Relaxed point defects in DyAl3C3 (R3m)

Each is one defect in a periodic cell, named by the atoms that it adds and removes. Nearby atoms may have rearranged, and its site needn't be the most stable one. Unless it was free, the lattice is the bulk crystal's, which may come from another functional.

One C vacancy (Al27C26Dy9, charge +2), loosely relaxed in r2SCAN+rVV10:
62
Lattice="-1.7084 -4.9318 8.6567 -3.4169 -3.9455 -8.6567 5.1253 -8.8773 0" pbc="T T T"
C 1.702 -12.821 -6.99
C -0.005 -9.867 -6.98
C -1.714 -6.897 -6.968
Al 0.017 -11.842 -6.412
Al -1.708 -8.843 -6.397
Al -3.411 -5.918 -6.397
Al -0.016 -9.875 -4.674
Al 1.706 -12.82 -4.615
Al -1.71 -6.896 -4.62
C 0.004 -11.836 -4.374
C -1.704 -8.875 -4.376
C 1.707 -8.88 -4.371
C -3.418 -5.915 -4.369
C 0.002 -5.917 -4.364
C -1.71 -2.956 -4.371
Al -0.029 -11.82 -2.394
Al 1.529 -8.968 -2.431
Al -1.704 -8.903 -2.393
Al -3.418 -5.921 -2.387
Al 0.013 -5.922 -2.384
Al -1.704 -2.953 -2.388
C 0.001 -13.824 -1.513
C -1.708 -10.85 -1.537
C 1.719 -10.84 -1.521
C -3.425 -7.886 -1.541
C 0.013 -7.888 -1.532
C -1.711 -4.931 -1.538
C 1.71 -4.944 -1.529
C -0.007 -1.969 -1.545
Dy -1.713 -12.803 -0.058
Dy 1.702 -12.806 -0.132
Dy -3.418 -9.858 -0.063
Dy -0.011 -9.859 -0.053
Dy -1.708 -6.897 -0.103
Dy -0.016 -3.944 -0.088
Dy 0.043 -15.743 -0.031
Dy 3.399 -9.925 -0.014
Dy 1.649 -6.881 0.028
C 1.695 -14.803 1.656
C -0.009 -11.833 1.696
C 3.417 -11.819 1.656
C -1.718 -8.876 1.689
C 1.712 -8.872 1.679
C 0.008 -5.922 1.659
Al -1.725 -4.922 2.229
Al 0.012 -13.792 2.25
Al 1.697 -10.87 2.256
Al -1.716 -10.844 2.263
Al -3.414 -7.892 2.256
Al -0.029 -7.907 2.263
Al 1.706 -14.799 4.04
Al -0.009 -11.83 4.03
Al -1.716 -8.878 4.035
Al 1.711 -8.857 3.991
Al 0.014 -5.925 3.998
Al 3.42 -11.831 4.05
C 1.711 -10.845 4.288
C 0.002 -7.892 4.282
C -1.703 -4.933 4.273
Al 1.696 -10.646 6.232
Al -1.553 -5.026 6.23
Al 0.023 -7.883 6.268

One C vacancy (Al27C26Dy9, charge +1, atomic moments summing to 0.6 μB), relaxed in r2SCAN+rVV10:
62
Lattice="-1.7084 -4.9318 8.6567 -3.4169 -3.9455 -8.6567 5.1253 -8.8773 0" pbc="T T T"
C 1.707 -12.825 -6.992
C -0.01 -9.854 -6.962
C -1.714 -6.892 -6.967
Al 0.008 -11.843 -6.436
Al -1.713 -8.845 -6.399
Al -3.413 -5.917 -6.397
Al -0.018 -9.875 -4.687
Al 1.703 -12.82 -4.623
Al -1.711 -6.898 -4.619
C 0.001 -11.838 -4.385
C -1.707 -8.877 -4.376
C 1.703 -8.881 -4.371
C -3.417 -5.916 -4.366
C 0.002 -5.917 -4.358
C -1.711 -2.958 -4.367
Al -0.026 -11.818 -2.399
Al 1.524 -8.976 -2.429
Al -1.699 -8.904 -2.39
Al -3.417 -5.923 -2.38
Al 0.012 -5.92 -2.375
Al -1.701 -2.954 -2.38
C 0.005 -13.818 -1.532
C -1.693 -10.85 -1.541
C 1.724 -10.84 -1.533
C -3.411 -7.888 -1.543
C 0.022 -7.889 -1.534
C -1.704 -4.929 -1.54
C 1.723 -4.939 -1.539
C 0.01 -1.971 -1.549
Dy 1.691 -12.812 -0.126
Dy -3.413 -9.867 -0.058
Dy -1.722 -6.899 -0.093
Dy -0.017 -3.938 -0.082
Dy 0.022 -15.754 -0.047
Dy -1.709 -12.809 -0.047
Dy -0.004 -9.866 -0.041
Dy 3.406 -9.907 -0.037
Dy 1.649 -6.869 0.007
C 1.692 -14.803 1.679
C -0.008 -11.833 1.71
C 3.415 -11.826 1.684
C -1.723 -8.877 1.692
C 1.69 -8.878 1.706
C -0.006 -5.917 1.681
Al 0.008 -13.796 2.247
Al -1.725 -4.924 2.235
Al 1.704 -10.863 2.25
Al -1.714 -10.844 2.268
Al -3.416 -7.893 2.258
Al -0.029 -7.9 2.257
Al 1.703 -14.8 4.041
Al -0.008 -11.832 4.03
Al 3.418 -11.832 4.04
Al -1.715 -8.876 4.036
Al 1.706 -8.859 3.967
Al 0.007 -5.924 3.993
C 1.712 -10.844 4.286
C 0.001 -7.89 4.282
C -1.706 -4.932 4.275
Al 1.7 -10.634 6.226
Al -1.539 -5.034 6.23
Al 0.029 -7.881 6.268

One C vacancy (Al27C26Dy9, charge +3, atomic moments summing to 0.5 μB), loosely relaxed in r2SCAN+rVV10:
62
Lattice="-1.7084 -4.9318 8.6567 -3.4169 -3.9455 -8.6567 5.1253 -8.8773 0" pbc="T T T"
C 1.705 -12.822 -7.004
C -0.004 -9.867 -6.971
C -1.716 -6.893 -6.976
Al 0.028 -11.849 -6.415
Al -1.707 -8.827 -6.395
Al -3.412 -5.919 -6.386
Al -0.027 -9.882 -4.703
Al 1.708 -12.821 -4.606
Al -1.709 -6.896 -4.608
C 0.006 -11.838 -4.382
C -1.704 -8.874 -4.38
C 1.706 -8.88 -4.364
C -3.417 -5.914 -4.364
C 0 -5.916 -4.356
C -1.71 -2.958 -4.365
Al 1.396 -9.048 -2.464
Al -0.042 -11.812 -2.404
Al -1.712 -8.918 -2.397
Al -3.415 -5.921 -2.385
Al 0.015 -5.925 -2.38
Al -1.703 -2.955 -2.386
C -0.005 -13.822 -1.522
C -1.709 -10.851 -1.539
C 1.716 -10.84 -1.522
C -3.428 -7.89 -1.542
C 0.014 -7.89 -1.525
C -1.71 -4.932 -1.547
C 1.713 -4.944 -1.53
C -0.006 -1.966 -1.545
Dy 1.707 -12.818 -0.134
Dy -1.714 -6.888 -0.103
Dy -0.015 -3.947 -0.095
Dy 0.061 -15.735 -0.012
Dy -1.712 -12.79 -0.038
Dy -3.412 -9.865 -0.034
Dy -0.025 -9.872 -0.035
Dy 3.408 -9.936 -0.001
Dy 1.641 -6.865 0.054
C 1.688 -14.802 1.646
C 3.414 -11.813 1.638
C -0.007 -11.833 1.701
C -1.723 -8.877 1.679
C 1.711 -8.871 1.681
C 0.007 -5.92 1.665
Al -1.733 -4.916 2.224
Al 0.019 -13.786 2.259
Al 1.698 -10.877 2.26
Al -1.717 -10.844 2.278
Al -3.413 -7.892 2.269
Al -0.043 -7.914 2.262
Al -1.716 -8.879 4.048
Al 1.712 -8.843 3.956
Al 0.027 -5.933 3.959
Al 1.706 -14.805 4.074
Al -0.014 -11.828 4.05
Al 3.425 -11.828 4.082
C 1.711 -10.844 4.292
C 0.001 -7.894 4.276
C -1.7 -4.934 4.266
Al 1.697 -10.495 6.193
Al -1.413 -5.106 6.185
Al 0.031 -7.869 6.261

One Dy vacancy (Al27C27Dy8, charge -3), relaxed in r2SCAN+rVV10:
62
Lattice="-1.7084 -4.9318 8.6567 -3.4169 -3.9455 -8.6567 5.1253 -8.8773 0" pbc="T T T"
C 0.011 -9.852 -6.961
C 1.718 -12.831 -6.933
C -1.716 -6.892 -6.94
Al 0.015 -11.845 -6.433
Al -1.702 -8.854 -6.424
Al -3.404 -5.915 -6.387
Al 1.707 -12.823 -4.659
Al 0.025 -9.86 -4.681
Al -1.714 -6.897 -4.608
C 0.003 -11.838 -4.382
C -1.701 -8.882 -4.364
C 1.721 -8.864 -4.383
C -3.4 -5.907 -4.336
C -0.001 -5.917 -4.349
C -1.71 -2.978 -4.336
Al -1.697 -8.879 -2.363
Al 1.713 -8.877 -2.396
Al -0.004 -5.916 -2.372
Al 0.107 -11.897 -2.35
Al -3.409 -5.784 -2.33
Al -1.823 -3.033 -2.329
C -0.042 -13.839 -1.595
C 1.712 -10.8 -1.597
C -1.669 -4.955 -1.58
C -1.702 -10.856 -1.517
C -3.413 -7.891 -1.513
C 0.001 -7.895 -1.521
C 3.417 -7.893 -1.523
C 1.711 -4.933 -1.523
C 0 -1.979 -1.514
Dy 0.037 -15.717 -0.119
Dy -1.624 -12.821 -0.109
Dy -3.415 -9.861 -0.07
Dy 0.044 -9.933 -0.109
Dy 3.382 -9.923 -0.12
Dy 1.71 -6.902 -0.109
Dy -1.745 -6.841 -0.103
Dy -0.07 -3.941 -0.104
C -1.725 -8.881 1.714
C 1.702 -8.896 1.695
C -0.014 -5.913 1.714
C 1.709 -14.856 1.793
C -0.06 -11.804 1.773
C 3.469 -11.809 1.795
Al 0.084 -13.763 2.187
Al 1.712 -10.945 2.186
Al -0.018 -7.909 2.233
Al -1.785 -4.887 2.201
Al -1.724 -10.841 2.265
Al -3.413 -7.904 2.27
Al 1.706 -14.817 3.992
Al -0.014 -11.829 3.963
Al 3.433 -11.824 3.99
Al 1.717 -8.901 3.977
Al -0.018 -5.909 3.972
Al -1.719 -8.877 4.05
C 1.704 -10.866 4.274
C 0.008 -7.895 4.293
C -1.708 -4.931 4.305
Al 1.709 -10.854 6.26
Al 0.006 -7.9 6.294
Al -1.714 -4.929 6.288

One Al vacancy (Al26C27Dy9, charge -3), loosely relaxed in r2SCAN+rVV10:
62
Lattice="-1.7084 -4.9318 8.6567 -3.4169 -3.9455 -8.6567 5.1253 -8.8773 0" pbc="T T T"
C 1.832 -12.896 -7.02
C 0.003 -9.721 -7.023
C -1.711 -6.906 -6.969
Al -1.686 -8.847 -6.419
Al -3.372 -5.923 -6.412
Al 1.582 -12.754 -4.832
Al 0 -10.022 -4.843
Al -1.717 -6.913 -4.629
C -1.691 -8.9 -4.392
C 1.7 -8.897 -4.375
C -3.417 -5.904 -4.38
C 0.004 -5.922 -4.358
C -1.724 -2.969 -4.377
C 0.009 -11.843 -4.256
Al 0.005 -11.842 -2.355
Al -1.68 -8.906 -2.406
Al 1.71 -8.895 -2.369
Al -3.462 -5.915 -2.38
Al 0.029 -5.936 -2.36
Al -1.737 -2.929 -2.377
C -3.422 -7.883 -1.551
C 0.002 -13.827 -1.491
C -1.709 -10.854 -1.521
C 1.719 -10.848 -1.491
C 0.005 -7.894 -1.535
C 3.415 -7.895 -1.517
C -1.713 -4.937 -1.529
C 1.709 -4.947 -1.52
C -0.014 -1.978 -1.544
Dy -1.704 -12.828 -0.069
Dy 1.711 -12.822 -0.099
Dy -3.424 -9.852 -0.097
Dy 0.006 -9.851 -0.068
Dy -1.709 -6.92 -0.125
Dy 0.002 -3.937 -0.124
Dy 1.759 -6.945 0.041
Dy -0.064 -15.829 0.098
Dy 3.421 -9.779 0.093
C 1.584 -8.958 1.643
C 1.703 -14.803 1.713
C -0.003 -11.836 1.709
C 3.416 -11.835 1.714
C -1.712 -8.878 1.694
C -0.005 -5.921 1.708
Al -0.022 -13.774 2.247
Al -3.391 -7.931 2.247
Al -0.015 -7.931 2.241
Al -1.707 -4.935 2.246
Al 1.667 -10.85 2.25
Al -1.71 -10.85 2.25
Al 1.842 -8.804 3.815
Al 1.697 -14.806 3.984
Al 0.01 -11.844 4.019
Al 3.417 -11.827 3.984
Al -1.708 -8.87 4.031
Al 0.006 -5.925 3.992
C 1.72 -10.836 4.285
C 0.025 -7.898 4.269
C -1.707 -4.935 4.288
Al 1.723 -10.845 6.291
Al 0.037 -7.91 6.256
Al -1.73 -4.922 6.293

One interstitial C atom (Al27C28Dy9, charge +2), loosely relaxed in r2SCAN+rVV10:
64
Lattice="-1.7084 -4.9318 8.6567 -3.4169 -3.9455 -8.6567 5.1253 -8.8773 0" pbc="T T T"
C -0.024 -9.884 -6.964
C 1.721 -12.815 -6.949
C -1.708 -6.893 -6.93
Al 0.02 -11.871 -6.383
Al -1.738 -8.841 -6.383
Al -3.406 -5.914 -6.363
Al -0.058 -9.904 -4.724
Al 1.711 -12.817 -4.58
Al -1.708 -6.907 -4.594
C -1.717 -8.885 -4.352
C 1.644 -8.92 -4.406
C -0.005 -11.85 -4.348
C -3.408 -5.912 -4.331
C 0.004 -5.929 -4.317
C -1.703 -2.954 -4.325
Al 1.277 -9.106 -2.502
Al -0.037 -11.84 -2.357
Al -1.734 -8.901 -2.354
Al -1.706 -2.957 -2.353
Al -3.392 -5.909 -2.347
Al 0.001 -5.928 -2.343
C 2.821 -8.19 -1.972
C 0.022 -13.79 -1.49
C -1.721 -10.855 -1.503
C 1.671 -10.882 -1.501
C -3.392 -7.885 -1.5
C -0.066 -7.921 -1.5
C -1.697 -4.923 -1.49
C 1.723 -4.949 -1.492
C -0.002 -1.952 -1.501
Dy 1.717 -12.802 -0.068
Dy -1.678 -6.897 -0.057
Dy 0.013 -3.935 -0.073
Dy -1.709 -12.799 -0.025
Dy -3.404 -9.864 -0.016
Dy -0.03 -9.881 -0.005
Dy 3.417 -9.917 -0.002
Dy 1.666 -6.88 0.038
Dy 0.176 -15.69 0.105
C -0.005 -11.831 1.728
C 3.419 -11.818 1.704
C -1.711 -8.888 1.737
C 1.711 -8.877 1.711
C -0.006 -5.923 1.697
C 1.723 -14.78 1.756
Al -0.01 -13.779 2.285
Al -1.705 -10.854 2.314
Al 1.698 -10.868 2.297
Al -3.385 -7.9 2.321
Al -0.024 -7.906 2.294
Al -1.705 -4.914 2.291
Al 1.704 -8.87 4.016
Al 0.007 -5.935 4.027
Al 1.694 -14.784 4.064
Al -0.009 -11.856 4.091
Al 3.429 -11.826 4.076
Al -1.707 -8.888 4.08
C 1.711 -10.856 4.333
C 0.003 -7.9 4.319
C -1.698 -4.926 4.333
Al 1.744 -10.617 6.275
Al 0.017 -7.883 6.308
Al -1.474 -5.008 6.277
C 2.108 -12.619 7.267

One interstitial C atom (Al27C28Dy9, charge +4), loosely relaxed in r2SCAN+rVV10:
64
Lattice="-1.7084 -4.9318 8.6567 -3.4169 -3.9455 -8.6567 5.1253 -8.8773 0" pbc="T T T"
C -0.007 -9.844 -7.026
C -1.704 -6.907 -7.039
C 1.728 -12.813 -6.916
Al 0.026 -11.721 -6.366
Al -1.717 -8.864 -6.409
Al -3.32 -5.97 -6.335
Al 1.713 -12.831 -4.659
Al -0.014 -9.836 -4.609
Al -1.69 -6.914 -4.553
C 0.007 -11.822 -4.386
C -1.711 -8.876 -4.38
C 1.698 -8.871 -4.39
C -3.401 -5.926 -4.356
C -0.001 -5.915 -4.381
C -1.7 -2.969 -4.391
Al -0.191 -11.949 -2.479
Al -1.712 -3.134 -2.452
Al -1.712 -8.876 -2.393
Al 1.557 -8.789 -2.441
Al -3.41 -5.92 -2.392
Al -0.005 -5.914 -2.394
C 3.429 -9.864 -1.762
C 0.001 -13.812 -1.562
C -1.711 -10.853 -1.567
C 2.088 -10.608 -1.551
C 3.396 -8.333 -1.555
C -0.013 -7.884 -1.555
C 1.708 -4.932 -1.568
C -0.394 -1.748 -1.562
C -3.411 -7.89 -1.537
C -1.707 -4.938 -1.537
Dy 0.017 -15.781 -0.086
Dy 1.717 -12.833 -0.085
Dy -0.003 -9.855 -0.077
Dy -3.415 -9.84 -0.07
Dy -1.702 -6.909 -0.103
Dy 1.703 -6.905 -0.073
Dy -0.015 -3.953 -0.066
Dy -1.726 -12.813 0.003
Dy 3.425 -9.865 0.509
C 1.693 -14.785 1.595
C -0.02 -11.84 1.627
C -1.715 -8.881 1.63
C 0.001 -5.909 1.627
C 3.421 -11.858 1.74
C 1.683 -8.863 1.736
Al 0.017 -13.817 2.249
Al -1.723 -10.846 2.248
Al -0.044 -7.865 2.22
Al 1.622 -10.929 2.292
Al -3.396 -7.85 2.252
Al -1.732 -4.969 2.254
Al 1.707 -8.877 3.915
Al -0.031 -11.838 4.05
Al 3.427 -11.834 3.998
Al -1.709 -8.885 4.005
Al 0.007 -5.913 4.006
Al 1.706 -14.793 4.151
C 1.699 -10.862 4.272
C -0.008 -7.885 4.252
C -1.693 -4.932 4.266
Al 1.709 -10.638 6.181
Al 0.188 -8.001 6.174
Al -1.558 -4.84 6.204

One interstitial C atom (Al27C28Dy9, charge -2), loosely relaxed in r2SCAN+rVV10:
64
Lattice="-1.7084 -4.9318 8.6567 -3.4169 -3.9455 -8.6567 5.1253 -8.8773 0" pbc="T T T"
C 1.684 -12.808 -7.007
C -1.741 -6.9 -6.969
C -0.015 -9.854 -6.949
Al 0.013 -11.84 -6.431
Al -1.723 -8.871 -6.417
Al -3.437 -5.887 -6.431
Al -0.017 -9.855 -4.672
Al -1.722 -6.895 -4.656
Al 1.729 -12.794 -4.596
C -1.635 -3.004 -4.486
C 0.006 -11.826 -4.372
C -1.722 -8.872 -4.385
C 1.701 -8.887 -4.369
C -3.425 -5.906 -4.395
C 0.005 -5.928 -4.401
Al -1.316 -3.189 -2.551
Al -0.183 -11.852 -2.397
Al -1.721 -8.871 -2.384
Al 1.629 -8.727 -2.391
Al -3.403 -5.909 -2.399
Al 0.025 -5.931 -2.393
C 2.284 -11.139 -2.082
C 0.013 -13.799 -1.6
C -1.757 -10.864 -1.587
C -3.422 -7.887 -1.593
C 3.411 -7.909 -1.591
C -0.015 -7.848 -1.593
C -1.628 -4.992 -1.615
C 1.741 -4.951 -1.57
C 0.094 -2.013 -1.608
C 1.312 -10.631 -1.381
Dy -0.007 -15.775 -0.122
Dy -1.698 -12.816 -0.086
Dy 1.701 -12.783 -0.139
Dy -3.445 -9.859 -0.117
Dy 3.363 -9.874 -0.128
Dy -1.726 -6.882 -0.115
Dy 1.705 -6.916 -0.088
Dy 0.003 -3.947 -0.075
Dy -0.125 -9.797 0.021
C 1.679 -14.784 1.624
C -0.034 -11.841 1.723
C 3.395 -11.83 1.661
C -1.731 -8.865 1.701
C 1.691 -8.845 1.727
C -0.026 -5.893 1.692
Al 0.019 -13.822 2.23
Al -1.743 -10.878 2.228
Al 1.697 -10.843 2.198
Al -3.423 -7.882 2.191
Al 0.005 -7.846 2.228
Al -1.76 -4.94 2.231
Al -1.666 -8.903 3.867
Al -0.006 -11.836 3.953
Al 3.401 -11.831 4.001
Al 1.704 -8.874 3.951
Al -0.019 -5.915 4.002
Al 1.686 -14.837 4.116
C 1.703 -10.849 4.251
C 0.01 -7.893 4.258
C -1.728 -4.935 4.269
Al 1.692 -10.843 6.25
Al 0.02 -7.908 6.266
Al -1.703 -4.946 6.266

One interstitial C atom (Al27C28Dy9, charge -4), loosely relaxed in r2SCAN+rVV10:
64
Lattice="-1.7084 -4.9318 8.6567 -3.4169 -3.9455 -8.6567 5.1253 -8.8773 0" pbc="T T T"
C 1.699 -12.814 -6.958
C -1.774 -6.926 -6.987
C -0.039 -9.896 -6.912
Al 0.007 -11.812 -6.424
Al -3.392 -5.914 -6.438
Al 1.714 -12.819 -4.674
Al -0.011 -9.847 -4.691
Al -1.704 -6.928 -4.673
C 0.034 -11.812 -4.379
C -1.728 -8.886 -4.41
C 1.697 -8.847 -4.394
C 0.02 -5.965 -4.445
C -3.37 -5.911 -4.393
C -1.696 -2.958 -4.402
Al 0.016 -11.838 -2.375
Al -1.702 -8.909 -2.398
Al 1.668 -8.888 -2.392
Al -3.409 -5.889 -2.383
Al -0.032 -5.946 -2.422
Al -1.725 -2.975 -2.39
C -1.742 -10.845 -1.694
C 1.642 -4.99 -1.703
C 0.032 -13.841 -1.642
C 1.724 -10.842 -1.587
C -3.406 -7.887 -1.592
C -0.006 -7.911 -1.594
C 3.433 -7.89 -1.6
C -1.701 -4.937 -1.611
C 0 -1.967 -1.606
Dy -1.826 -12.87 -0.278
Dy -0.01 -15.75 -0.098
Dy -3.404 -9.898 -0.12
Dy 3.415 -9.868 -0.13
Dy -1.726 -6.921 -0.128
Dy 1.674 -6.941 -0.124
Dy -0.044 -3.954 -0.087
Dy 1.623 -12.769 0.001
Dy 0.003 -9.99 0.008
C -0.451 -12.086 1.071
C 1.662 -14.765 1.713
C 3.49 -11.813 1.694
C -1.722 -8.915 1.701
C 1.762 -8.794 1.699
C -0.04 -5.936 1.68
C 0.416 -11.612 2.057
Al -0.093 -13.762 2.182
Al -1.748 -10.937 2.169
Al -3.421 -7.888 2.209
Al 0.017 -7.912 2.213
Al -1.719 -4.907 2.219
Al 1.696 -4.945 2.198
Al 1.984 -10.664 2.318
Al -1.717 -8.921 3.931
Al 1.673 -14.781 3.954
Al 0.127 -11.773 4.024
Al -0.015 -5.929 3.972
Al 3.481 -11.843 4.053
Al 1.724 -8.81 4.081
C -0.022 -7.901 4.234
C 1.839 -10.778 4.327
C -1.714 -4.936 4.261
Al -0.064 -7.893 6.223
Al 1.749 -10.864 6.266
Al -1.714 -4.934 6.267

One interstitial C atom (Al27C28Dy9, charge +1, atomic moments summing to 0.6 μB), loosely relaxed in r2SCAN+rVV10:
64
Lattice="-1.7084 -4.9318 8.6567 -3.4169 -3.9455 -8.6567 5.1253 -8.8773 0" pbc="T T T"
C 1.723 -12.814 -6.943
C -0.029 -9.87 -6.927
C -1.711 -6.896 -6.923
Al 0.019 -11.86 -6.392
Al -1.739 -8.855 -6.383
Al -3.406 -5.914 -6.361
Al -0.063 -9.892 -4.73
Al 1.71 -12.812 -4.584
Al -1.709 -6.911 -4.594
C -0.006 -11.846 -4.351
C 1.635 -8.915 -4.407
C -1.724 -8.885 -4.343
C -3.406 -5.909 -4.327
C 0.001 -5.925 -4.32
C -1.703 -2.949 -4.322
Al 1.278 -9.102 -2.5
Al -0.036 -11.841 -2.357
Al -1.735 -8.897 -2.342
Al -3.386 -5.917 -2.339
Al -0.002 -5.937 -2.343
Al -1.706 -2.951 -2.346
C 2.821 -8.208 -1.97
C 0.025 -13.797 -1.5
C -1.721 -10.873 -1.503
C 1.666 -10.893 -1.505
C -3.373 -7.898 -1.498
C -0.078 -7.935 -1.508
C 1.721 -4.956 -1.505
C -1.693 -4.928 -1.5
C -0.001 -1.954 -1.502
Dy 1.722 -12.804 -0.066
Dy -1.672 -6.894 -0.061
Dy 0.012 -3.937 -0.071
Dy -1.705 -12.815 -0.018
Dy -3.397 -9.858 -0.018
Dy -0.023 -9.872 -0.01
Dy 3.423 -9.9 -0.005
Dy 1.725 -6.903 -0.014
Dy 0.154 -15.695 0.076
C -0.006 -11.831 1.732
C 3.417 -11.816 1.711
C -1.71 -8.882 1.74
C 1.709 -8.88 1.716
C -0.01 -5.915 1.708
C 1.717 -14.773 1.769
Al -0.015 -13.788 2.284
Al -1.706 -10.853 2.311
Al 1.698 -10.868 2.296
Al -3.386 -7.889 2.321
Al -0.015 -7.894 2.288
Al -1.708 -4.92 2.289
Al 1.705 -8.868 4.012
Al 0.001 -5.926 4.026
Al 1.687 -14.772 4.07
Al -0.011 -11.857 4.086
Al 3.429 -11.823 4.079
Al -1.706 -8.882 4.074
C 1.709 -10.855 4.334
C 0.005 -7.895 4.318
C -1.703 -4.921 4.336
Al 1.747 -10.638 6.283
Al 0.015 -7.882 6.309
Al -1.489 -4.979 6.29
C 2.109 -12.627 7.279

One interstitial C atom (Al27C28Dy9, charge +3, atomic moments summing to 0.5 μB), loosely relaxed in r2SCAN+rVV10:
64
Lattice="-1.7084 -4.9318 8.6567 -3.4169 -3.9455 -8.6567 5.1253 -8.8773 0" pbc="T T T"
C -0.009 -9.845 -7.023
C -1.7 -6.91 -7.031
C 1.718 -12.81 -6.898
Al 0.019 -11.725 -6.358
Al -1.718 -8.869 -6.412
Al -3.323 -5.969 -6.342
Al 1.711 -12.827 -4.663
Al -0.014 -9.838 -4.602
Al -1.691 -6.914 -4.572
C 0.005 -11.821 -4.376
C -1.712 -8.877 -4.381
C 1.698 -8.87 -4.392
C -3.401 -5.926 -4.359
C 0 -5.914 -4.381
C -1.701 -2.968 -4.395
Al -0.207 -11.956 -2.468
Al -1.717 -3.124 -2.453
Al -1.71 -8.877 -2.392
Al 1.566 -8.795 -2.437
Al -3.41 -5.921 -2.394
Al 0 -5.915 -2.391
C 3.428 -9.864 -1.755
C -1.694 -10.845 -1.553
C 2.087 -10.614 -1.57
C 3.402 -8.332 -1.57
C -0.013 -7.884 -1.555
C 1.713 -4.944 -1.553
C -0.399 -1.743 -1.555
C 0.016 -13.816 -1.548
C -3.409 -7.892 -1.545
C -1.704 -4.938 -1.545
Dy 0.001 -15.789 -0.094
Dy 1.718 -12.818 -0.089
Dy -3.435 -9.862 -0.096
Dy 0.01 -9.864 -0.08
Dy -1.703 -6.907 -0.094
Dy 1.713 -6.913 -0.08
Dy -0.011 -3.929 -0.09
Dy -1.719 -12.816 -0.002
Dy 3.422 -9.866 0.486
C 1.692 -14.785 1.598
C -0.02 -11.837 1.631
C -1.711 -8.88 1.641
C 0 -5.913 1.639
C 3.41 -11.849 1.759
C 1.683 -8.865 1.75
Al 0.013 -13.815 2.244
Al -1.719 -10.844 2.245
Al -3.401 -7.858 2.242
Al -0.033 -7.87 2.225
Al -1.727 -4.959 2.242
Al 1.621 -10.92 2.3
Al 1.701 -8.874 3.931
Al 3.423 -11.835 3.991
Al -1.709 -8.88 4.001
Al 0.002 -5.916 4.002
Al 1.708 -14.795 4.118
Al -0.029 -11.837 4.058
C 1.699 -10.861 4.282
C -0.009 -7.884 4.259
C -1.696 -4.932 4.261
Al 1.706 -10.618 6.193
Al 0.212 -8.017 6.186
Al -1.568 -4.839 6.201

One interstitial C atom (Al27C28Dy9, charge -1, atomic moments summing to 0.6 μB), loosely relaxed in r2SCAN+rVV10:
64
Lattice="-1.7084 -4.9318 8.6567 -3.4169 -3.9455 -8.6567 5.1253 -8.8773 0" pbc="T T T"
C 1.682 -12.816 -7.015
C -0.016 -9.857 -6.953
C -1.742 -6.904 -6.974
Al 0.012 -11.836 -6.425
Al -1.724 -8.872 -6.416
Al -3.434 -5.897 -6.426
Al -0.016 -9.857 -4.673
Al 1.725 -12.804 -4.602
Al -1.722 -6.9 -4.649
C -1.643 -3.007 -4.482
C 0.005 -11.831 -4.37
C -1.721 -8.875 -4.386
C 1.701 -8.888 -4.371
C -3.426 -5.911 -4.392
C 0.003 -5.93 -4.402
Al -1.316 -3.189 -2.552
Al -0.186 -11.861 -2.401
Al -1.717 -8.865 -2.393
Al 1.634 -8.711 -2.401
Al -3.402 -5.912 -2.4
Al 0.026 -5.927 -2.399
C 2.285 -11.123 -2.079
C 0.014 -13.787 -1.588
C -1.748 -10.846 -1.587
C -3.421 -7.882 -1.583
C 3.41 -7.896 -1.582
C -0.014 -7.842 -1.594
C -1.628 -4.98 -1.603
C 1.739 -4.938 -1.567
C 0.087 -2.001 -1.593
C 1.319 -10.622 -1.38
Dy -0.009 -15.776 -0.129
Dy -1.703 -12.815 -0.086
Dy 1.699 -12.798 -0.138
Dy -3.442 -9.865 -0.118
Dy 3.392 -9.862 -0.114
Dy -1.723 -6.886 -0.12
Dy 1.696 -6.92 -0.095
Dy 0.002 -3.955 -0.075
Dy -0.139 -9.796 0.029
C 1.68 -14.785 1.625
C -0.029 -11.843 1.721
C 3.393 -11.83 1.652
C -1.731 -8.868 1.7
C 1.696 -8.858 1.711
C -0.024 -5.894 1.685
Al 0.013 -13.822 2.231
Al -1.747 -10.884 2.229
Al 1.698 -10.85 2.209
Al -3.423 -7.882 2.195
Al 0.006 -7.844 2.228
Al -1.754 -4.938 2.231
Al -1.67 -8.907 3.865
Al -0.007 -11.838 3.954
Al 3.401 -11.835 4.009
Al 1.703 -8.881 3.955
Al -0.019 -5.915 4.005
Al 1.686 -14.836 4.096
C 1.704 -10.852 4.256
C 0.009 -7.894 4.255
C -1.73 -4.938 4.268
Al 1.689 -10.839 6.25
Al 0.023 -7.91 6.257
Al -1.707 -4.941 6.261
